Relaxed surfaces of Ni8Zn3Ga3Sn10 (R3m)

Miller indices refer to the conventional cell with roughly a = 4.2 Å, c = 83.0 Å. A slab's termination, or an adsorbate's site, needn't be the most stable one. Unless it was free, the lattice is the bulk crystal's, which may come from another functional.

A (0001) slab (3 Ga, 8 Ni, 10 Sn and 3 Zn atoms), relaxed in r2SCAN with the first 12 atoms held:
24
Lattice="4.2186 0 0 -2.1093 3.6534 0 0 0 40.0341" pbc="T T F"
Sn 0 0 5.827
Ni 2.109 1.218 6.711
Ga 0 2.436 7.488
Sn 2.109 1.218 9.248
Ni 0 2.436 10.011
Zn 0 0 10.918
Sn 0 2.436 12.542
Ni 0 0 13.524
Sn 2.109 1.218 14.507
Zn 0 0 16.128
Ni 2.109 1.218 17.038
Sn 0 2.436 17.762
Ga 2.109 1.218 19.495
Ni 0 2.436 20.357
Sn 0 0 21.146
Sn 0 2.436 23.07
Ni 0 0 23.859
Ga 2.109 1.218 24.725
Sn 0 0 26.453
Ni 2.109 1.218 27.185
Zn 0 2.436 28.101
Sn 2.109 1.218 29.731
Ni 0 2.436 30.675
Sn 0 0 31.667

A (0001) slab with H added as an adsorbate (9 Ga, 1 H, 24 Ni, 30 Sn and 9 Zn atoms), relaxed in r2SCAN with the first 36 atoms held:
73
Lattice="0 7.3069 0 -6.3279 3.6534 0 0 0 40.0341" pbc="T T F"
Sn 0 0 5.871
Sn -2.109 3.653 5.871
Sn -4.219 7.307 5.871
Ni -4.219 2.436 6.863
Ni 0 2.436 6.863
Ni -2.109 6.089 6.863
Sn -2.109 1.218 7.803
Sn -4.219 4.871 7.803
Sn 0 4.871 7.803
Zn -4.219 2.436 9.434
Zn 0 2.436 9.434
Zn -2.109 6.089 9.434
Ni -2.109 1.218 10.345
Ni -4.219 4.871 10.345
Ni 0 4.871 10.345
Sn 0 0 11.071
Sn -2.109 3.653 11.071
Sn -4.219 7.307 11.071
Ga -2.109 1.218 12.806
Ga -4.219 4.871 12.806
Ga 0 4.871 12.806
Ni 0 0 13.665
Ni -2.109 3.653 13.665
Ni -4.219 7.307 13.665
Sn -4.219 2.436 14.461
Sn 0 2.436 14.461
Sn -2.109 6.089 14.461
Sn 0 0 16.379
Sn -2.109 3.653 16.379
Sn -4.219 7.307 16.379
Ni -4.219 2.436 17.176
Ni 0 2.436 17.176
Ni -2.109 6.089 17.176
Ga -2.109 1.218 18.031
Ga -4.219 4.871 18.031
Ga 0 4.871 18.031
Sn -6.327 6.089 19.762
Sn -2.109 6.088 19.761
Sn -4.22 9.742 19.762
Ni -4.218 4.87 20.5
Ni -0.001 4.87 20.5
Ni -2.109 8.524 20.5
Zn -2.109 3.653 21.374
Zn -4.22 7.305 21.376
Zn -6.327 10.959 21.376
Sn -4.22 4.868 23.019
Sn -6.327 8.522 23.019
Sn -2.109 8.521 23.017
Ni -2.109 3.65 23.974
Ni -4.219 7.303 23.981
Ni 0 7.303 23.981
Sn -0.004 2.432 24.955
Sn -2.109 6.086 24.956
Sn -4.215 9.739 24.955
Zn -2.109 3.653 26.598
Zn -4.219 7.302 26.592
Zn 0 7.302 26.592
Ni -4.213 2.438 27.463
Ni -0.005 2.438 27.463
Ni -2.109 6.085 27.467
Sn -4.226 4.873 28.236
Sn -6.32 8.527 28.236
Sn -2.109 1.218 28.251
Ga -2.109 6.126 29.945
Ga -0.018 2.417 29.963
Ga -4.201 9.724 29.963
Ni -4.224 4.832 30.789
Ni -6.323 8.486 30.789
Ni -2.109 8.513 30.881
Sn -4.248 7.252 31.613
Sn -6.299 10.905 31.613
Sn -2.109 3.723 31.661
H -2.109 1.762 32.317

A (0001) slab with H added as an adsorbate (9 Ga, 1 H, 24 Ni, 30 Sn and 9 Zn atoms), relaxed in r2SCAN with the first 36 atoms held:
73
Lattice="0 7.3069 0 -6.3279 3.6534 0 0 0 40.0341" pbc="T T F"
Sn 0 0 5.827
Sn -2.109 3.653 5.827
Sn -4.219 7.307 5.827
Ni -2.109 1.218 6.711
Ni -4.219 4.871 6.711
Ni 0 4.871 6.711
Ga -4.219 2.436 7.488
Ga 0 2.436 7.488
Ga -2.109 6.089 7.488
Sn -2.109 1.218 9.248
Sn -4.219 4.871 9.248
Sn 0 4.871 9.248
Ni -4.219 2.436 10.011
Ni 0 2.436 10.011
Ni -2.109 6.089 10.011
Zn 0 0 10.918
Zn -2.109 3.653 10.918
Zn -4.219 7.307 10.918
Sn -4.219 2.436 12.542
Sn 0 2.436 12.542
Sn -2.109 6.089 12.542
Ni 0 0 13.524
Ni -2.109 3.653 13.524
Ni -4.219 7.307 13.524
Sn -2.109 1.218 14.507
Sn -4.219 4.871 14.507
Sn 0 4.871 14.507
Zn 0 0 16.128
Zn -2.109 3.653 16.128
Zn -4.219 7.307 16.128
Ni -2.109 1.218 17.038
Ni -4.219 4.871 17.038
Ni 0 4.871 17.038
Sn -4.219 2.436 17.762
Sn 0 2.436 17.762
Sn -2.109 6.089 17.762
Ga -4.216 4.87 19.494
Ga -6.327 8.525 19.495
Ga -2.109 8.523 19.495
Ni -4.218 2.435 20.358
Ni -6.326 6.088 20.354
Ni -2.109 6.089 20.358
Sn 0 0 21.147
Sn -2.107 3.652 21.145
Sn -4.219 7.306 21.147
Sn -4.216 2.434 23.058
Sn -6.326 6.088 23.057
Sn -2.106 6.087 23.058
Ni -2.106 3.651 23.846
Ni -6.325 3.652 23.85
Ni -4.216 7.306 23.85
Ga -2.106 1.219 24.732
Ga -4.217 4.87 24.726
Ga -6.327 8.521 24.732
Sn -2.111 3.654 26.443
Sn -4.213 7.31 26.447
Sn 0 7.3 26.447
Ni -2.106 1.225 27.185
Ni -4.217 4.87 27.172
Ni -0.004 4.865 27.185
Zn -0.002 2.437 28.076
Zn -2.108 6.092 28.099
Zn -4.22 9.74 28.099
Sn -2.082 1.223 29.718
Sn -4.269 4.9 29.693
Sn -6.318 8.499 29.718
Ni -4.196 2.427 30.666
Ni -2.09 6.074 30.666
Ni -6.325 6.087 30.788
Sn -2.216 3.715 31.713
Sn -4.15 7.317 31.661
Sn -6.303 10.896 31.661
H -0.504 2.727 32.201

A (0001) slab with CO added as an adsorbate (1 C, 9 Ga, 24 Ni, 1 O, 30 Sn and 9 Zn atoms), relaxed in r2SCAN with the first 36 atoms held:
74
Lattice="0 7.3069 0 -6.3279 3.6534 0 0 0 40.0341" pbc="T T F"
Sn 0 0 5.827
Sn -2.109 3.653 5.827
Sn -4.219 7.307 5.827
Ni -2.109 1.218 6.711
Ni -4.219 4.871 6.711
Ni 0 4.871 6.711
Ga -4.219 2.436 7.488
Ga 0 2.436 7.488
Ga -2.109 6.089 7.488
Sn -2.109 1.218 9.248
Sn -4.219 4.871 9.248
Sn 0 4.871 9.248
Ni -4.219 2.436 10.011
Ni 0 2.436 10.011
Ni -2.109 6.089 10.011
Zn 0 0 10.918
Zn -2.109 3.653 10.918
Zn -4.219 7.307 10.918
Sn -4.219 2.436 12.542
Sn 0 2.436 12.542
Sn -2.109 6.089 12.542
Ni 0 0 13.524
Ni -2.109 3.653 13.524
Ni -4.219 7.307 13.524
Sn -2.109 1.218 14.507
Sn -4.219 4.871 14.507
Sn 0 4.871 14.507
Zn 0 0 16.128
Zn -2.109 3.653 16.128
Zn -4.219 7.307 16.128
Ni -2.109 1.218 17.038
Ni -4.219 4.871 17.038
Ni 0 4.871 17.038
Sn -4.219 2.436 17.762
Sn 0 2.436 17.762
Sn -2.109 6.089 17.762
Ga -2.107 1.217 19.496
Ga -4.219 4.875 19.496
Ga -0.003 4.871 19.496
Ni -4.219 2.437 20.353
Ni 0 2.437 20.36
Ni -2.11 6.09 20.36
Sn -6.326 3.653 21.149
Sn -2.113 3.653 21.149
Sn -4.219 7.311 21.149
Sn -4.22 2.437 23.065
Sn -0.001 2.437 23.062
Sn -2.111 6.091 23.062
Ni -0.003 0.002 23.852
Ni -2.109 3.656 23.852
Ni -4.22 7.307 23.852
Ga -2.115 1.221 24.733
Ga -4.221 4.869 24.733
Ga -6.326 8.528 24.733
Sn -2.095 3.665 26.45
Sn -0.02 0.011 26.45
Sn -4.222 7.289 26.45
Ni -2.13 1.229 27.19
Ni -4.222 4.852 27.19
Ni -6.313 8.536 27.19
Zn -4.222 2.437 28.043
Zn -0.004 2.437 28.103
Zn -2.113 6.09 28.103
Sn -4.224 4.753 29.722
Sn -6.23 8.585 29.722
Sn -2.22 8.586 29.722
Ni -0.006 2.436 30.586
Ni -2.115 6.089 30.586
Ni -4.226 9.743 31.06
Sn -1.919 3.766 31.706
Sn -4.224 7.081 31.706
Sn -0.205 7.422 31.706
C -4.234 9.747 32.816
O -4.236 9.749 33.973

A (0001) slab with CO added as an adsorbate (1 C, 9 Ga, 24 Ni, 1 O, 30 Sn and 9 Zn atoms), relaxed in r2SCAN with the first 36 atoms held:
74
Lattice="0 7.3069 0 -6.3279 3.6534 0 0 0 40.0341" pbc="T T F"
Sn 0 0 5.871
Sn -2.109 3.653 5.871
Sn -4.219 7.307 5.871
Ni -4.219 2.436 6.863
Ni 0 2.436 6.863
Ni -2.109 6.089 6.863
Sn -2.109 1.218 7.803
Sn -4.219 4.871 7.803
Sn 0 4.871 7.803
Zn -4.219 2.436 9.434
Zn 0 2.436 9.434
Zn -2.109 6.089 9.434
Ni -2.109 1.218 10.345
Ni -4.219 4.871 10.345
Ni 0 4.871 10.345
Sn 0 0 11.071
Sn -2.109 3.653 11.071
Sn -4.219 7.307 11.071
Ga -2.109 1.218 12.806
Ga -4.219 4.871 12.806
Ga 0 4.871 12.806
Ni 0 0 13.665
Ni -2.109 3.653 13.665
Ni -4.219 7.307 13.665
Sn -4.219 2.436 14.461
Sn 0 2.436 14.461
Sn -2.109 6.089 14.461
Sn 0 0 16.379
Sn -2.109 3.653 16.379
Sn -4.219 7.307 16.379
Ni -4.219 2.436 17.176
Ni 0 2.436 17.176
Ni -2.109 6.089 17.176
Ga -2.109 1.218 18.031
Ga -4.219 4.871 18.031
Ga 0 4.871 18.031
Sn -4.219 2.436 19.761
Sn -6.325 6.09 19.761
Sn -2.108 6.086 19.761
Ni -2.108 1.217 20.497
Ni -4.218 4.871 20.5
Ni -6.327 8.524 20.5
Zn -6.326 3.652 21.375
Zn -2.108 3.653 21.375
Zn -4.217 7.306 21.375
Sn -2.106 1.216 23.017
Sn -4.215 4.869 23.019
Sn -6.325 8.523 23.019
Ni -6.322 3.65 23.973
Ni -2.106 3.655 23.974
Ni -4.218 7.303 23.974
Sn -4.21 2.43 24.954
Sn -0.002 2.43 24.954
Sn -2.106 6.093 24.954
Zn -6.317 3.647 26.585
Zn -2.104 3.657 26.585
Zn -4.219 7.301 26.585
Ni -4.193 2.421 27.466
Ni -0.014 2.421 27.466
Ni -2.104 6.108 27.466
Sn -4.213 4.868 28.207
Sn -6.322 8.521 28.207
Sn -2.103 1.214 28.299
Ga -4.161 2.402 29.942
Ga -0.044 2.402 29.942
Ga -2.103 6.144 29.942
Ni -4.211 4.868 30.739
Ni -6.321 8.52 30.739
Ni -2.102 1.214 31.064
Sn -6.18 3.568 31.625
Sn -2.103 3.811 31.626
Sn -4.352 7.222 31.626
C -2.101 1.213 32.821
O -2.1 1.212 33.978

A (0001) slab (9 Ga, 24 Ni, 30 Sn and 9 Zn atoms), relaxed in r2SCAN with the first 36 atoms held:
72
Lattice="0 7.3069 0 -6.3279 3.6534 0 0 0 40.0341" pbc="T T F"
Sn 0 0 5.827
Sn -2.109 3.653 5.827
Sn -4.219 7.307 5.827
Ni -2.109 1.218 6.711
Ni -4.219 4.871 6.711
Ni 0 4.871 6.711
Ga -4.219 2.436 7.488
Ga 0 2.436 7.488
Ga -2.109 6.089 7.488
Sn -2.109 1.218 9.248
Sn -4.219 4.871 9.248
Sn 0 4.871 9.248
Ni -4.219 2.436 10.011
Ni 0 2.436 10.011
Ni -2.109 6.089 10.011
Zn 0 0 10.918
Zn -2.109 3.653 10.918
Zn -4.219 7.307 10.918
Sn -4.219 2.436 12.542
Sn 0 2.436 12.542
Sn -2.109 6.089 12.542
Ni 0 0 13.524
Ni -2.109 3.653 13.524
Ni -4.219 7.307 13.524
Sn -2.109 1.218 14.507
Sn -4.219 4.871 14.507
Sn 0 4.871 14.507
Zn 0 0 16.128
Zn -2.109 3.653 16.128
Zn -4.219 7.307 16.128
Ni -2.109 1.218 17.038
Ni -4.219 4.871 17.038
Ni 0 4.871 17.038
Sn -4.219 2.436 17.762
Sn 0 2.436 17.762
Sn -2.109 6.089 17.762
Ga -2.109 1.218 19.494
Ga -4.218 4.871 19.494
Ga 0 4.871 19.494
Ni -4.218 2.436 20.356
Ni 0 2.436 20.357
Ni -2.109 6.089 20.357
Sn 0 0 21.148
Sn -2.109 3.653 21.148
Sn -4.218 7.307 21.148
Sn -4.218 2.436 23.059
Sn 0.001 2.436 23.059
Sn -2.109 6.089 23.059
Ni -6.327 3.653 23.853
Ni -2.109 3.653 23.853
Ni -4.218 7.307 23.853
Ga -2.108 1.218 24.739
Ga -4.218 4.871 24.739
Ga 0 4.871 24.739
Sn -6.327 3.653 26.447
Sn -2.109 3.653 26.447
Sn -4.218 7.307 26.447
Ni -2.108 1.217 27.191
Ni -4.218 4.872 27.191
Ni 0 4.871 27.191
Zn -4.218 2.436 28.108
Zn -6.327 6.089 28.111
Zn -2.108 6.089 28.111
Sn -2.108 1.218 29.729
Sn -4.217 4.871 29.729
Sn -6.326 8.525 29.729
Ni -4.217 2.436 30.681
Ni -6.327 6.089 30.677
Ni -2.108 6.089 30.677
Sn -6.326 3.653 31.68
Sn -2.109 3.653 31.68
Sn -4.217 7.308 31.68
